Relaxed structures from a DFT study of Ti(CH3CH(CH3)O)3(CH3C(CH3)O) adsorbed on Al-terminated γ-TiAl(110)

They can include metastable forms and reference structures, such as a clean host or a free molecule. Learned potentials proposed many of the starting structures, and made any amorphous part.

A slab (Al64C12H27O4Ti49), relaxed in rev-vdW-DF2 with the first 64 atoms held:
156
Lattice="13.8647 0 0 -4.3372 13.1689 0 0 0 27.5" pbc="T T F"
Al 5.795 0.823 6
Al 12.727 0.823 6
Al 3.519 2.469 6
Al 10.452 2.469 6
Al 1.244 4.115 6
Al 8.177 4.115 6
Al -1.031 5.761 6
Al 5.901 5.761 6
Al 3.626 7.407 6
Al 10.559 7.407 6
Al 1.351 9.054 6
Al 8.283 9.054 6
Al -0.924 10.7 6
Al 6.008 10.7 6
Al -3.2 12.346 6
Al 3.733 12.346 6
Ti 3.466 0 7.404
Ti 10.399 0 7.404
Ti 1.191 1.646 7.404
Ti 8.123 1.646 7.404
Ti -1.084 3.292 7.404
Ti 5.848 3.292 7.404
Ti 3.573 4.938 7.404
Ti 10.505 4.938 7.404
Ti 1.298 6.584 7.404
Ti 8.23 6.584 7.404
Ti -0.978 8.23 7.404
Ti 5.955 8.23 7.404
Ti -3.253 9.877 7.404
Ti 3.679 9.877 7.404
Ti 1.404 11.523 7.404
Ti 8.337 11.523 7.404
Al 5.795 0.823 8.808
Al 12.727 0.823 8.808
Al 3.519 2.469 8.808
Al 10.452 2.469 8.808
Al 1.244 4.115 8.808
Al 8.177 4.115 8.808
Al -1.031 5.761 8.808
Al 5.901 5.761 8.808
Al 3.626 7.407 8.808
Al 10.559 7.407 8.808
Al 1.351 9.054 8.808
Al 8.283 9.054 8.808
Al -0.924 10.7 8.808
Al 6.008 10.7 8.808
Al -3.2 12.346 8.808
Al 3.733 12.346 8.808
Ti 3.466 0 10.212
Ti 10.399 0 10.212
Ti 1.191 1.646 10.212
Ti 8.123 1.646 10.212
Ti -1.084 3.292 10.212
Ti 5.848 3.292 10.212
Ti 3.573 4.938 10.212
Ti 10.505 4.938 10.212
Ti 1.298 6.584 10.212
Ti 8.23 6.584 10.212
Ti -0.978 8.23 10.212
Ti 5.955 8.23 10.212
Ti -3.253 9.877 10.212
Ti 3.679 9.877 10.212
Ti 1.404 11.523 10.212
Ti 8.337 11.523 10.212
Al 5.775 0.83 11.603
Al 12.709 0.818 11.634
Al 3.503 2.472 11.633
Al 10.449 2.452 11.609
Al 1.249 4.11 11.634
Al 8.176 4.113 11.638
Al -1.021 5.76 11.624
Al 5.902 5.782 11.639
Al 3.637 7.423 11.644
Al 10.56 7.401 11.623
Al 8.286 9.048 11.614
Al 1.361 9.06 11.636
Al -0.914 10.698 11.627
Al 6.011 10.705 11.633
Al -3.203 12.343 11.619
Al 3.731 12.337 11.613
Ti 8.096 1.604 12.963
Ti -1.064 3.294 13.047
Ti 5.841 3.322 13.024
Ti 10.528 4.928 13.013
Ti -0.969 8.216 13.046
Ti -3.236 9.866 13.015
Ti 8.335 11.528 13.009
Ti -0.893 13.167 13.037
Ti 1.135 1.611 13.08
Ti 3.571 4.955 13.056
Ti 1.313 6.586 13.055
Ti 8.225 6.573 13.054
Ti 5.981 8.3 13.096
Ti 3.7 9.901 13.074
Ti 1.425 11.55 13.055
Ti 6.017 13.14 13.123
Al 5.763 0.879 14.301
Al 3.502 2.478 14.348
Al 8.327 9.046 14.313
Al -0.917 10.694 14.346
Al -3.209 12.305 14.345
Al 10.49 2.498 14.363
Al 1.245 4.107 14.371
Al -1.026 5.747 14.363
Al 5.904 5.779 14.365
Al 3.642 7.433 14.382
Al 10.562 7.383 14.351
Al 1.365 9.067 14.367
Al 12.703 0.787 14.532
Al 8.176 4.095 14.546
Al 3.651 12.366 14.494
Al 6.067 10.729 14.598
Ti 10.209 0.188 15.891
O 9.846 2.175 16.099
O 12.155 0.674 16.334
O 6.275 11.363 16.345
O 3.951 12.818 16.301
C 8.886 3.291 16.39
H 1.533 11.595 16.502
H 10.543 4.697 16.603
H 0.783 1.632 16.655
H 7.202 1.947 16.706
H 8.697 9.993 16.827
H 6.5 8.683 16.899
H 12.371 2.616 17.017
C 7.737 2.759 17.218
C 9.669 4.338 17.168
H 3.827 11.016 17.293
H 8.712 11.699 17.322
C 12.594 1.592 17.375
H 7.017 3.57 17.415
H 9.029 5.211 17.376
C 1.932 12.033 17.427
C 3.454 12.048 17.429
H 1.533 13.055 17.53
C 0.229 1.445 17.587
C 6.779 10.736 17.555
C 8.303 10.71 17.566
C 6.184 9.344 17.723
H 5.085 9.369 17.734
H 0.477 0.434 17.944
H 10.019 3.929 18.137
H 8.099 2.384 18.195
H 0.57 2.173 18.339
H 1.568 11.434 18.277
H 6.441 11.367 18.395
H 10.736 1.474 18.498
H 8.664 10.403 18.56
C 11.814 1.327 18.654
H 6.531 8.903 18.67
C 3.983 12.615 18.739
H 5.071 12.766 18.715
H 11.998 0.301 19.012
H 7.846 0.411 18.965
H 12.134 2.026 19.441
H 3.759 11.92 19.562

A slab (Al64C12H27O4Ti49), relaxed in rev-vdW-DF2 with the first 64 atoms held:
156
Lattice="13.8647 0 0 -4.3372 13.1689 0 0 0 27.5" pbc="T T F"
Al 5.795 0.823 6
Al 12.727 0.823 6
Al 3.519 2.469 6
Al 10.452 2.469 6
Al 1.244 4.115 6
Al 8.177 4.115 6
Al -1.031 5.761 6
Al 5.901 5.761 6
Al 3.626 7.407 6
Al 10.559 7.407 6
Al 1.351 9.054 6
Al 8.283 9.054 6
Al -0.924 10.7 6
Al 6.008 10.7 6
Al -3.2 12.346 6
Al 3.733 12.346 6
Ti 3.466 0 7.404
Ti 10.399 0 7.404
Ti 1.191 1.646 7.404
Ti 8.123 1.646 7.404
Ti -1.084 3.292 7.404
Ti 5.848 3.292 7.404
Ti 3.573 4.938 7.404
Ti 10.505 4.938 7.404
Ti 1.298 6.584 7.404
Ti 8.23 6.584 7.404
Ti -0.978 8.23 7.404
Ti 5.955 8.23 7.404
Ti -3.253 9.877 7.404
Ti 3.679 9.877 7.404
Ti 1.404 11.523 7.404
Ti 8.337 11.523 7.404
Al 5.795 0.823 8.808
Al 12.727 0.823 8.808
Al 3.519 2.469 8.808
Al 10.452 2.469 8.808
Al 1.244 4.115 8.808
Al 8.177 4.115 8.808
Al -1.031 5.761 8.808
Al 5.901 5.761 8.808
Al 3.626 7.407 8.808
Al 10.559 7.407 8.808
Al 1.351 9.054 8.808
Al 8.283 9.054 8.808
Al -0.924 10.7 8.808
Al 6.008 10.7 8.808
Al -3.2 12.346 8.808
Al 3.733 12.346 8.808
Ti 3.466 0 10.212
Ti 10.399 0 10.212
Ti 1.191 1.646 10.212
Ti 8.123 1.646 10.212
Ti -1.084 3.292 10.212
Ti 5.848 3.292 10.212
Ti 3.573 4.938 10.212
Ti 10.505 4.938 10.212
Ti 1.298 6.584 10.212
Ti 8.23 6.584 10.212
Ti -0.978 8.23 10.212
Ti 5.955 8.23 10.212
Ti -3.253 9.877 10.212
Ti 3.679 9.877 10.212
Ti 1.404 11.523 10.212
Ti 8.337 11.523 10.212
Al 5.796 0.837 11.633
Al 12.734 0.824 11.625
Al 3.533 2.476 11.606
Al 10.46 2.468 11.618
Al 1.246 4.117 11.637
Al 8.172 4.109 11.634
Al -1.049 5.755 11.638
Al 5.91 5.763 11.614
Al 3.615 7.424 11.603
Al 10.548 7.395 11.642
Al 8.279 9.045 11.637
Al 1.343 9.067 11.632
Al -0.919 10.697 11.633
Al 6.013 10.69 11.629
Al -3.196 12.338 11.624
Al 3.736 12.348 11.622
Ti 1.207 1.63 13.016
Ti 8.12 1.643 13.016
Ti 3.606 4.978 12.957
Ti 1.27 6.584 13.021
Ti 3.674 9.892 13.039
Ti 8.352 11.522 13.049
Ti -0.866 13.151 13.043
Ti 6.077 13.157 13.024
Ti -1.07 3.303 13.058
Ti 5.853 3.323 13.113
Ti 10.453 4.898 13.094
Ti 8.215 6.565 13.071
Ti -0.995 8.228 13.053
Ti 5.934 8.197 13.059
Ti 10.612 9.864 13.054
Ti 1.419 11.579 13.077
Al 10.474 2.435 14.321
Al 3.566 7.412 14.306
Al 1.336 9.064 14.348
Al 6.015 10.69 14.349
Al 12.754 0.83 14.354
Al 3.508 2.426 14.363
Al -1.044 5.755 14.367
Al 10.541 7.39 14.379
Al 8.273 9.038 14.371
Al -0.918 10.702 14.368
Al -3.184 12.348 14.364
Al 3.768 12.362 14.351
Al 5.822 0.844 14.527
Al 1.278 4.134 14.544
Al 8.146 4.075 14.548
Al 5.86 5.813 14.492
Ti 5.646 3.372 15.894
O 3.632 3.134 16.096
O 5.735 1.375 16.344
O 7.702 3.618 16.325
O 5.586 5.356 16.297
C 2.28 3.72 16.385
H 1.439 1.719 16.615
H 9.506 2.652 16.558
H 5.798 8.036 16.594
H 1.262 11.868 16.607
H 3.055 5.733 16.676
H 3.912 0.529 16.837
H 9.79 5.088 17.026
C 1.507 2.669 17.169
C 8.767 3.183 17.205
C 2.45 4.982 17.202
H 7.265 6.116 17.223
C 4.91 0.644 17.304
H 0.477 3.019 17.35
H 1.462 5.426 17.407
C 6.178 6.059 17.424
C 5.61 7.468 17.516
C 1.178 12.438 17.544
H 4.524 7.441 17.697
H 7.796 1.333 17.751
C 9.47 4.388 17.813
H 2.181 12.524 17.992
H 1.981 2.474 18.15
C 8.301 2.176 18.237
H 2.929 4.76 18.175
H 0.539 11.867 18.235
H 4.395 2.442 18.42
H 10.366 4.058 18.361
H 6.086 8.003 18.352
H 8.811 4.919 18.516
C 4.764 1.424 18.603
H 6.3 4.244 18.619
C 5.937 5.277 18.706
H 9.175 1.794 18.786
H 7.618 2.632 18.97
H 4.866 5.255 18.951
H 5.718 1.472 19.145
H 4.032 0.917 19.249
H 6.472 5.751 19.543

A slab (Al64C12H27O4Ti49), relaxed in rev-vdW-DF2 with the first 64 atoms held:
156
Lattice="13.8647 0 0 -4.3372 13.1689 0 0 0 27.5" pbc="T T F"
Al 5.795 0.823 6
Al 12.727 0.823 6
Al 3.519 2.469 6
Al 10.452 2.469 6
Al 1.244 4.115 6
Al 8.177 4.115 6
Al -1.031 5.761 6
Al 5.901 5.761 6
Al 3.626 7.407 6
Al 10.559 7.407 6
Al 1.351 9.054 6
Al 8.283 9.054 6
Al -0.924 10.7 6
Al 6.008 10.7 6
Al -3.2 12.346 6
Al 3.733 12.346 6
Ti 3.466 0 7.404
Ti 10.399 0 7.404
Ti 1.191 1.646 7.404
Ti 8.123 1.646 7.404
Ti -1.084 3.292 7.404
Ti 5.848 3.292 7.404
Ti 3.573 4.938 7.404
Ti 10.505 4.938 7.404
Ti 1.298 6.584 7.404
Ti 8.23 6.584 7.404
Ti -0.978 8.23 7.404
Ti 5.955 8.23 7.404
Ti -3.253 9.877 7.404
Ti 3.679 9.877 7.404
Ti 1.404 11.523 7.404
Ti 8.337 11.523 7.404
Al 5.795 0.823 8.808
Al 12.727 0.823 8.808
Al 3.519 2.469 8.808
Al 10.452 2.469 8.808
Al 1.244 4.115 8.808
Al 8.177 4.115 8.808
Al -1.031 5.761 8.808
Al 5.901 5.761 8.808
Al 3.626 7.407 8.808
Al 10.559 7.407 8.808
Al 1.351 9.054 8.808
Al 8.283 9.054 8.808
Al -0.924 10.7 8.808
Al 6.008 10.7 8.808
Al -3.2 12.346 8.808
Al 3.733 12.346 8.808
Ti 3.466 0 10.212
Ti 10.399 0 10.212
Ti 1.191 1.646 10.212
Ti 8.123 1.646 10.212
Ti -1.084 3.292 10.212
Ti 5.848 3.292 10.212
Ti 3.573 4.938 10.212
Ti 10.505 4.938 10.212
Ti 1.298 6.584 10.212
Ti 8.23 6.584 10.212
Ti -0.978 8.23 10.212
Ti 5.955 8.23 10.212
Ti -3.253 9.877 10.212
Ti 3.679 9.877 10.212
Ti 1.404 11.523 10.212
Ti 8.337 11.523 10.212
Al 5.798 0.818 11.635
Al 12.727 0.819 11.637
Al 3.529 2.467 11.625
Al 10.451 2.489 11.637
Al 1.246 4.108 11.623
Al 8.186 4.13 11.643
Al -1.029 5.757 11.613
Al 5.911 5.768 11.637
Al 3.637 7.406 11.627
Al 10.561 7.416 11.636
Al 8.285 9.045 11.616
Al 1.349 9.051 11.614
Al -0.942 10.695 11.635
Al 5.99 10.704 11.601
Al -3.202 12.33 11.614
Al 3.714 12.349 11.631
Ti 3.482 0 13.049
Ti 10.385 0.025 13.015
Ti 1.214 1.637 13.016
Ti 3.58 4.924 13.047
Ti 1.312 6.574 13.014
Ti -0.98 8.238 13.011
Ti 3.661 9.877 13.031
Ti 8.311 11.477 12.961
Ti 8.118 1.663 13.055
Ti 5.861 3.294 13.058
Ti 12.775 3.282 13.052
Ti 10.528 5.006 13.094
Ti 8.247 6.607 13.075
Ti 5.979 8.259 13.058
Ti 10.579 9.861 13.137
Ti 1.346 11.488 13.08
Al -0.991 5.755 14.309
Al 3.634 7.404 14.345
Al 1.349 9.012 14.328
Al 5.976 10.754 14.299
Al 3.713 12.353 14.346
Al 5.793 0.813 14.374
Al 3.522 2.456 14.366
Al 10.453 2.484 14.36
Al 1.246 4.092 14.35
Al 8.19 4.139 14.381
Al 5.914 5.776 14.371
Al -3.159 12.381 14.394
Al 12.715 0.793 14.516
Al 8.203 9.074 14.5
Al 10.608 7.433 14.593
Al -0.929 10.679 14.554
Ti 10.436 10.059 15.907
O -3.813 12.058 16.13
O 8.512 9.547 16.298
O -1.477 10.485 16.337
O 10.79 8.033 16.352
C 9.055 13.156 16.367
H 1.155 1.418 16.645
H 6.089 8.368 16.618
H 7.386 11.785 16.651
H 1.113 11.276 16.847
H 10.787 5.349 16.878
H -0.789 6.361 16.878
C 0.237 1.083 17.15
H -0.426 1.959 17.247
H -0.6 8.099 17.186
C 7.886 12.619 17.162
H -0.808 12.946 17.233
H 11.48 0.25 17.312
H 8.394 7.778 17.341
H 0.895 9.56 17.276
C -1.096 7.189 17.541
C 6.525 8.827 17.517
C 8.046 8.819 17.462
C 11.254 7.358 17.55
H 6.142 9.856 17.605
C 0.64 10.589 17.567
C -0.864 10.818 17.615
C 10.553 6.016 17.724
H 9.461 6.121 17.782
C -1.189 12.253 18.001
H -2.269 12.404 18.091
H 0.497 0.743 18.171
H 8.219 12.277 18.161
H 10.987 8.014 18.398
H 6.184 8.256 18.395
H -1.31 10.128 18.358
H 10.904 5.532 18.649
H -0.736 6.951 18.554
H 9.724 9.6 18.634
H 1.071 10.778 18.562
C 8.643 9.414 18.733
H 8.16 10.368 18.983
H -0.711 12.499 18.962
H 8.499 8.722 19.576
